Relaxed structures from a DFT study of these cases:
- solid Mo(iPr-amd)(C5Me5)(CO)2; molecular crystal, 4 formula units per primitive cell
- gaseous Mo(iPr-amd)(C5Me5)(CO)2; 4 formula units per primitive cell

They can include metastable forms, forms that only their symmetry keeps from distorting, and reference structures, such as a clean host or a free molecule. Many lattices were held, and may come from another functional.

The crystal (MoC20H32N2O2), relaxed in rev-vdW-DF2 with the lattice free:
{"group": "Pnma", "cell": {"a": 8.892, "b": 16.409, "c": 14.03}, "sites": [["C", "4c", 0.1871, 0.25, 0.7729], ["C", "4c", 0.1896, 0.75, 0.8262], ["C", "4c", 0.2137, 0.25, 0.6673], ["C", "4c", 0.2138, 0.25, 0.2388], ["C", "8d", 0.0148, 0.0918, 0.6617], ["C", "8d", 0.0255, 0.7066, 0.9448], ["C", "8d", 0.054, 0.1792, 0.4397], ["C", "8d", 0.0738, 0.1548, 0.994], ["C", "8d", 0.1275, 0.679, 0.872], ["C", "8d", 0.1446, 0.5933, 0.8366], ["C", "8d", 0.1854, 0.1022, 0.6495], ["C", "8d", 0.2493, 0.0359, 0.5851], ["H", "4c", 0.0655, 0.25, 0.789], ["H", "4c", 0.2162, 0.75, 0.6739], ["H", "8d", 0.0113, 0.5305, 0.3105], ["H", "8d", 0.0306, 0.637, 0.2879], ["H", "8d", 0.0401, 0.1574, 0.9185], ["H", "8d", 0.0431, 0.5991, 0.4072], ["H", "8d", 0.0658, 0.5823, 0.777], ["H", "8d", 0.0709, 0.0908, 0.0166], ["H", "8d", 0.1214, 0.548, 0.8925], ["H", "8d", 0.1281, 0.5426, 0.0781], ["H", "8d", 0.1407, 0.1959, 0.236], ["H", "8d", 0.1917, 0.1755, 0.9991], ["H", "8d", 0.1984, 0.0393, 0.5135], ["H", "8d", 0.2243, 0.5247, 0.6145], ["H", "8d", 0.2361, 0.1958, 0.8067], ["H", "8d", 0.238, 0.0947, 0.7206], ["H", "8d", 0.2413, 0.0817, 0.3092], ["Mo", "4c", 0.2173, 0.25, 0.4782], ["N", "8d", 0.2246, 0.1831, 0.6133], ["O", "8d", 0.0436, 0.6383, 0.5923]]}

A free molecule (20 C, 32 H, 1 Mo, 2 N and 2 O atoms), relaxed in rev-vdW-DF2:
57
pbc="F F F"
H -2.34 -2.797 -1.204
H -2.404 -3.188 -2.945
H -3.007 -1.617 -2.358
H 1.245 -2.482 -2.404
H 0.052 -3.706 -2.909
H 0.203 -3.274 -1.187
H -3.427 1.479 0.903
H -3.97 2.974 0.091
H -3.791 1.465 -0.839
H -0.304 3.611 0.599
H -1.318 2.708 1.761
H -1.951 4.176 0.975
H -2.963 0.67 -2.887
H -1.449 0.483 -3.794
H -1.845 2.041 -3.026
H 2.323 -1.395 4.028
H 1.025 -2.395 3.333
H 0.631 -0.845 4.097
H 2.402 -3.045 -0.259
H 1.727 -3.383 1.345
H 3.425 -2.882 1.186
H 0.931 2.743 2.593
H 0.498 1.45 3.726
H 2.193 1.964 3.574
H 2.125 0.021 -2.162
H 3.057 -1.405 -1.644
H 3.757 0.22 -1.483
H 1.509 2.445 -0.968
H 1.893 3.172 0.611
H 3.187 2.463 -0.378
H -0.735 -1.418 -3.438
H -1.872 3.057 -1.232
O -1.336 -3.113 1.304
O -2.164 0.146 2.91
C -0.902 -2.06 0.993
C -1.423 -0.008 2.005
N -0.588 -0.67 -1.487
N -1.076 1.247 -0.542
C -2.228 -2.381 -2.216
C 0.237 -2.875 -2.212
C -3.358 2.065 -0.025
C -1.328 3.282 0.822
C -1.897 0.95 -2.908
C 1.371 -1.36 3.468
C 2.406 -2.721 0.789
C 1.262 1.782 3.008
C 2.822 -0.361 -1.398
C 2.135 2.343 -0.066
C -0.821 -1.791 -2.397
C -1.895 2.436 -0.314
C -1.187 0.513 -1.654
C 1.555 -0.665 2.153
C 2.016 -1.281 0.933
C 1.498 0.759 1.938
C 2.255 -0.231 -0.02
C 1.938 1.014 0.594
Mo -0.099 -0.329 0.616
